Relaxed structures from a DFT study of CHCHCHCCCO adsorbed on Ru(10-11)

They can include metastable forms and reference structures, such as a clean host or a free molecule. Learned potentials proposed many of the starting structures, and made any amorphous part.

A slab (C6H3ORu56), relaxed in rev-vdW-DF2 with the first 28 atoms held:
66
Lattice="9.7555 0 0 -4.8777 9.4871 0 0 0 22.5" pbc="T T F"
Ru 3.493 0 6
Ru 8.371 1.355 6
Ru 3.493 2.711 6
Ru -1.385 4.066 6
Ru 3.493 5.421 6
Ru -1.385 6.777 6
Ru 3.493 8.132 6
Ru 0.866 0 6.343
Ru 5.743 1.355 6.343
Ru 0.866 2.711 6.343
Ru 5.744 4.066 6.343
Ru 0.866 5.421 6.343
Ru 5.744 6.777 6.343
Ru 0.866 8.132 6.343
Ru 7.241 0 8.058
Ru 2.363 1.355 8.058
Ru 7.241 2.711 8.058
Ru 2.363 4.066 8.058
Ru -2.515 5.421 8.058
Ru 2.363 6.777 8.058
Ru -2.515 8.132 8.058
Ru 4.614 0 8.401
Ru -0.264 1.355 8.401
Ru 4.614 2.711 8.401
Ru -0.264 4.066 8.401
Ru 4.614 5.421 8.401
Ru -0.264 6.777 8.401
Ru 4.614 8.132 8.401
Ru 6.119 1.36 10.121
Ru 6.12 6.788 10.149
Ru 1.22 0.007 10.156
Ru 1.23 2.725 10.151
Ru 6.114 4.063 10.179
Ru 1.24 5.428 10.153
Ru 1.222 8.133 10.154
Ru 8.35 0.001 10.492
Ru 3.487 1.376 10.49
Ru 8.354 2.708 10.463
Ru 3.492 4.068 10.488
Ru -1.403 5.438 10.465
Ru 3.512 6.777 10.476
Ru -1.398 8.157 10.47
Ru 5.003 0.006 12.144
Ru 0.114 1.357 12.139
Ru 0.121 4.055 12.119
Ru 0.132 6.812 12.125
Ru 5.024 8.145 12.139
Ru 5.001 2.742 12.235
Ru 5.032 5.437 12.185
Ru 2.347 0.008 12.43
Ru 7.204 1.357 12.415
Ru 2.343 8.152 12.422
Ru 2.328 2.631 12.487
Ru 7.33 4.048 12.508
Ru 2.343 5.484 12.492
Ru -2.488 6.865 12.518
C 4.413 4.013 13.77
C 2.989 3.984 13.864
C -2.008 5.558 14.021
C 5.304 4.981 14.328
C 6.742 4.672 14.505
C 1.992 4.811 14.453
H -1.026 5.557 14.518
H 4.88 5.781 14.957
H 7.002 3.94 15.286
O 1.344 5.065 15.426

A slab (C6H3ORu56), relaxed in rev-vdW-DF2 with the first 28 atoms held:
66
Lattice="9.7555 0 0 -4.8777 9.4871 0 0 0 22.5" pbc="T T F"
Ru 3.493 0 6
Ru 8.371 1.355 6
Ru 3.493 2.711 6
Ru -1.385 4.066 6
Ru 3.493 5.421 6
Ru -1.385 6.777 6
Ru 3.493 8.132 6
Ru 0.866 0 6.343
Ru 5.743 1.355 6.343
Ru 0.866 2.711 6.343
Ru 5.744 4.066 6.343
Ru 0.866 5.421 6.343
Ru 5.744 6.777 6.343
Ru 0.866 8.132 6.343
Ru 7.241 0 8.058
Ru 2.363 1.355 8.058
Ru 7.241 2.711 8.058
Ru 2.363 4.066 8.058
Ru -2.515 5.421 8.058
Ru 2.363 6.777 8.058
Ru -2.515 8.132 8.058
Ru 4.614 0 8.401
Ru -0.264 1.355 8.401
Ru 4.614 2.711 8.401
Ru -0.264 4.066 8.401
Ru 4.614 5.421 8.401
Ru -0.264 6.777 8.401
Ru 4.614 8.132 8.401
Ru 6.089 1.366 10.149
Ru 1.228 2.71 10.118
Ru 1.227 5.423 10.15
Ru 6.115 6.785 10.149
Ru 1.227 8.139 10.124
Ru 1.208 0 10.157
Ru 6.113 4.067 10.166
Ru 8.352 0.005 10.495
Ru 3.466 1.355 10.481
Ru -1.391 2.719 10.486
Ru 3.481 4.098 10.498
Ru -1.4 5.426 10.471
Ru 3.483 6.775 10.507
Ru -1.388 8.145 10.46
Ru 4.995 0.001 12.134
Ru 0.119 1.375 12.139
Ru 4.981 2.688 12.142
Ru 0.136 4.074 12.17
Ru 5.013 5.402 12.201
Ru 0.149 6.776 12.181
Ru 4.988 8.175 12.193
Ru 2.361 0.057 12.416
Ru 7.198 1.348 12.42
Ru 2.342 2.685 12.404
Ru 2.329 8.187 12.41
Ru 7.238 3.985 12.508
Ru 2.419 5.425 12.528
Ru -2.49 6.885 12.539
C -0.476 5.337 13.727
C 5.606 6.753 13.762
C -1.872 5.467 13.901
C 0.852 5.599 13.966
H 4.94 7.583 14.178
C 5.536 5.482 14.431
C 6.815 4.79 14.568
O 1.854 5.631 14.725
H 4.691 5.208 15.07
H 6.96 4.021 15.332

A slab (C6H3ORu56), relaxed in rev-vdW-DF2 with the first 28 atoms held:
66
Lattice="9.7555 0 0 -4.8777 9.4871 0 0 0 22.5" pbc="T T F"
Ru 3.493 0 6
Ru 8.371 1.355 6
Ru 3.493 2.711 6
Ru -1.385 4.066 6
Ru 3.493 5.421 6
Ru -1.385 6.777 6
Ru 3.493 8.132 6
Ru 0.866 0 6.343
Ru 5.743 1.355 6.343
Ru 0.866 2.711 6.343
Ru 5.744 4.066 6.343
Ru 0.866 5.421 6.343
Ru 5.744 6.777 6.343
Ru 0.866 8.132 6.343
Ru 7.241 0 8.058
Ru 2.363 1.355 8.058
Ru 7.241 2.711 8.058
Ru 2.363 4.066 8.058
Ru -2.515 5.421 8.058
Ru 2.363 6.777 8.058
Ru -2.515 8.132 8.058
Ru 4.614 0 8.401
Ru -0.264 1.355 8.401
Ru 4.614 2.711 8.401
Ru -0.264 4.066 8.401
Ru 4.614 5.421 8.401
Ru -0.264 6.777 8.401
Ru 4.614 8.132 8.401
Ru 6.123 1.383 10.136
Ru 6.125 4.084 10.105
Ru 1.228 8.117 10.143
Ru 1.231 0.005 10.164
Ru 1.226 2.695 10.166
Ru 1.212 5.426 10.161
Ru 6.082 6.786 10.156
Ru -1.387 2.737 10.45
Ru 3.486 1.36 10.476
Ru 3.465 4.055 10.492
Ru -1.406 5.439 10.493
Ru 3.462 6.774 10.493
Ru -1.403 8.146 10.492
Ru 3.457 9.483 10.459
Ru 5.035 0.028 12.107
Ru 0.117 1.374 12.139
Ru 0.131 4.062 12.143
Ru 5.002 5.408 12.137
Ru 0.109 6.76 12.144
Ru 5.019 2.744 12.186
Ru 5.003 8.122 12.158
Ru 7.216 4.076 12.416
Ru 2.334 5.402 12.432
Ru -2.542 6.751 12.426
Ru 7.29 1.401 12.545
Ru 2.368 2.753 12.54
Ru 2.397 8.062 12.547
Ru -2.504 9.437 12.476
C 8.472 0.026 13.636
C 4.678 1.429 13.716
H 9.609 0.023 13.846
C 5.881 0.717 13.941
C 3.241 1.326 13.864
O 2.535 0.564 14.617
C 2.84 8.771 14.627
C 1.453 9.042 14.669
H 3.306 8.048 15.3
H 0.781 8.474 15.32

A slab (C6H3ORu56), relaxed in rev-vdW-DF2 with the first 28 atoms held:
66
Lattice="9.7555 0 0 -4.8777 9.4871 0 0 0 22.5" pbc="T T F"
Ru 3.493 0 6
Ru 8.371 1.355 6
Ru 3.493 2.711 6
Ru -1.385 4.066 6
Ru 3.493 5.421 6
Ru -1.385 6.777 6
Ru 3.493 8.132 6
Ru 0.866 0 6.343
Ru 5.743 1.355 6.343
Ru 0.866 2.711 6.343
Ru 5.744 4.066 6.343
Ru 0.866 5.421 6.343
Ru 5.744 6.777 6.343
Ru 0.866 8.132 6.343
Ru 7.241 0 8.058
Ru 2.363 1.355 8.058
Ru 7.241 2.711 8.058
Ru 2.363 4.066 8.058
Ru -2.515 5.421 8.058
Ru 2.363 6.777 8.058
Ru -2.515 8.132 8.058
Ru 4.614 0 8.401
Ru -0.264 1.355 8.401
Ru 4.614 2.711 8.401
Ru -0.264 4.066 8.401
Ru 4.614 5.421 8.401
Ru -0.264 6.777 8.401
Ru 4.614 8.132 8.401
Ru 1.237 0.008 10.149
Ru 6.105 1.363 10.124
Ru 6.089 4.077 10.148
Ru 1.229 5.421 10.117
Ru 1.228 8.133 10.15
Ru 1.208 2.71 10.157
Ru 6.114 6.777 10.166
Ru 3.49 1.367 10.46
Ru 8.352 2.715 10.495
Ru 3.466 4.065 10.481
Ru -1.39 5.429 10.486
Ru 3.481 6.807 10.497
Ru -1.4 8.136 10.471
Ru 3.483 9.486 10.507
Ru 4.995 2.711 12.134
Ru 0.119 4.085 12.138
Ru 4.981 5.398 12.141
Ru 5.027 -0.001 12.181
Ru 0.11 1.397 12.193
Ru 0.136 6.784 12.169
Ru 5.014 8.111 12.201
Ru 7.207 1.41 12.411
Ru 2.36 2.766 12.416
Ru 7.198 4.059 12.42
Ru 2.342 5.395 12.404
Ru 2.388 0.107 12.538
Ru -2.516 6.695 12.508
Ru 2.418 8.134 12.527
C -0.47 8.048 13.725
C -4.148 9.458 13.763
C -1.866 8.178 13.899
C 0.859 8.306 13.967
H 0.061 0.798 14.179
C 5.543 8.186 14.431
C -2.931 7.499 14.568
O 1.854 8.337 14.734
H 4.699 7.908 15.07
H -2.782 6.731 15.332
